Relaxed surfaces of ZrHfP (Pnnm)

Miller indices refer to the conventional cell with roughly a = 12.3 Å, b = 15.1 Å, c = 3.6 Å. A slab's termination, or an adsorbate's site, needn't be the most stable one. Unless it was free, the lattice is the bulk crystal's, which may come from another functional.

A (100) slab (12 Hf, 12 P and 12 Zr atoms), relaxed in r2SCAN:
36
Lattice="3.6468 0 0 0 15.129 0 0 0 27.4299" pbc="T T F"
P 1.823 13.739 7.749
P 1.823 2.225 8.372
Zr 0 12.023 8.382
Zr 0 0.339 8.66
Hf 0 8.916 9.231
Zr 0 3.734 9.423
Hf 1.823 6.425 9.49
P 1.823 10.781 9.93
Hf 1.823 13.528 10.427
Hf 1.823 1.592 10.998
P 1.823 4.373 11.295
Hf 1.823 8.7 11.653
Zr 0 11.293 11.826
Hf 0 6.255 11.985
Zr 0 14.811 12.689
Zr 0 3.165 12.952
P 1.823 12.867 12.999
P 0 8.959 13.581
P 1.823 1.395 13.849
P 0 5.303 14.431
Zr 1.823 10.73 14.478
Zr 1.823 7.247 14.741
Hf 1.823 13.82 15.445
Zr 1.823 3.728 15.604
Hf 0 1.135 15.777
P 0 11.937 16.135
Hf 0 9.157 16.432
Hf 0 5.964 17.002
P 0 3.217 17.5
Hf 0 13.989 17.94
Zr 1.823 11.299 18.007
Hf 1.823 1.352 18.199
Zr 1.823 7.904 18.77
Zr 1.823 4.459 19.048
P 0 9.789 19.057
P 0 6.174 19.681

A (100) slab with H added as an adsorbate (1 H, 24 Hf, 24 P and 24 Zr atoms), relaxed in r2SCAN with the first 54 atoms held:
73
Lattice="7.2937 0 0 0 15.129 0 0 0 27.4299" pbc="T T F"
P 1.823 13.739 6.499
P 5.47 13.739 6.499
P 1.823 2.225 7.122
P 5.47 2.225 7.122
Zr 0 12.023 7.132
Zr 3.647 12.023 7.132
Zr 0 0.339 7.41
Zr 3.647 0.339 7.41
Hf 0 8.916 7.981
Hf 3.647 8.916 7.981
Zr 0 3.734 8.173
Zr 3.647 3.734 8.173
Hf 1.823 6.425 8.24
Hf 5.47 6.425 8.24
P 1.823 10.781 8.68
P 5.47 10.781 8.68
Hf 1.823 13.528 9.177
Hf 5.47 13.528 9.177
Hf 1.823 1.592 9.748
Hf 5.47 1.592 9.748
P 1.823 4.373 10.045
P 5.47 4.373 10.045
Hf 1.823 8.7 10.403
Hf 5.47 8.7 10.403
Zr 0 11.293 10.576
Zr 3.647 11.293 10.576
Hf 0 6.255 10.735
Hf 3.647 6.255 10.735
Zr 0 14.811 11.439
Zr 3.647 14.811 11.439
Zr 0 3.165 11.702
Zr 3.647 3.165 11.702
P 1.823 12.867 11.749
P 5.47 12.867 11.749
P 0 8.959 12.331
P 3.647 8.959 12.331
P 1.823 1.395 12.599
P 5.47 1.395 12.599
P 0 5.303 13.181
P 3.647 5.303 13.181
Zr 1.823 10.73 13.228
Zr 5.47 10.73 13.228
Zr 1.823 7.247 13.491
Zr 5.47 7.247 13.491
Hf 1.823 13.82 14.195
Hf 5.47 13.82 14.195
Zr 1.823 3.728 14.354
Zr 5.47 3.728 14.354
Hf 0 1.135 14.527
Hf 3.647 1.135 14.527
P 0 11.937 14.885
P 3.647 11.937 14.885
Hf 0 9.157 15.182
Hf 3.647 9.157 15.182
Hf 0 5.968 15.755
Hf 3.647 5.96 15.756
P 0 3.215 16.253
P 3.647 3.183 16.266
Hf 0 14.012 16.684
Hf 3.647 13.996 16.671
Zr 1.818 11.305 16.762
Zr 5.476 11.305 16.762
Hf 1.781 1.334 16.974
Hf 5.513 1.334 16.974
Zr 1.823 7.903 17.519
Zr 5.47 7.903 17.519
Zr 1.83 4.47 17.792
Zr 5.464 4.47 17.792
P 0 9.791 17.81
P 3.647 9.791 17.802
H 0 0.532 17.918
P 0 6.173 18.433
P 3.647 6.179 18.433

A (100) slab with H added as an adsorbate (1 H, 24 Hf, 24 P and 24 Zr atoms), relaxed in r2SCAN with the first 54 atoms held:
73
Lattice="7.2937 0 0 0 15.129 0 0 0 27.4299" pbc="T T F"
P 1.823 13.739 6.499
P 5.47 13.739 6.499
P 1.823 2.225 7.122
P 5.47 2.225 7.122
Zr 0 12.023 7.132
Zr 3.647 12.023 7.132
Zr 0 0.339 7.41
Zr 3.647 0.339 7.41
Hf 0 8.916 7.981
Hf 3.647 8.916 7.981
Zr 0 3.734 8.173
Zr 3.647 3.734 8.173
Hf 1.823 6.425 8.24
Hf 5.47 6.425 8.24
P 1.823 10.781 8.68
P 5.47 10.781 8.68
Hf 1.823 13.528 9.177
Hf 5.47 13.528 9.177
Hf 1.823 1.592 9.748
Hf 5.47 1.592 9.748
P 1.823 4.373 10.045
P 5.47 4.373 10.045
Hf 1.823 8.7 10.403
Hf 5.47 8.7 10.403
Zr 0 11.293 10.576
Zr 3.647 11.293 10.576
Hf 0 6.255 10.735
Hf 3.647 6.255 10.735
Zr 0 14.811 11.439
Zr 3.647 14.811 11.439
Zr 0 3.165 11.702
Zr 3.647 3.165 11.702
P 1.823 12.867 11.749
P 5.47 12.867 11.749
P 0 8.959 12.331
P 3.647 8.959 12.331
P 1.823 1.395 12.599
P 5.47 1.395 12.599
P 0 5.303 13.181
P 3.647 5.303 13.181
Zr 1.823 10.73 13.228
Zr 5.47 10.73 13.228
Zr 1.823 7.247 13.491
Zr 5.47 7.247 13.491
Hf 1.823 13.82 14.195
Hf 5.47 13.82 14.195
Zr 1.823 3.728 14.354
Zr 5.47 3.728 14.354
Hf 0 1.135 14.527
Hf 3.647 1.135 14.527
P 0 11.937 14.885
P 3.647 11.937 14.885
Hf 0 9.157 15.182
Hf 3.647 9.157 15.182
Hf 3.651 5.964 15.751
Hf 7.291 5.964 15.751
P 3.654 3.215 16.251
P 7.285 3.215 16.25
Hf 0.059 13.978 16.714
Hf 3.587 13.976 16.715
Zr 1.824 11.298 16.778
Zr 5.47 11.304 16.76
Hf 5.471 1.325 16.94
Hf 1.824 1.4 16.952
Zr 1.823 7.904 17.506
Zr 5.47 7.897 17.517
H 1.823 13.248 17.624
Zr 1.824 4.455 17.789
Zr 5.471 4.458 17.797
P 3.652 9.782 17.803
P 7.288 9.784 17.804
P 0.004 6.172 18.428
P 3.644 6.172 18.428
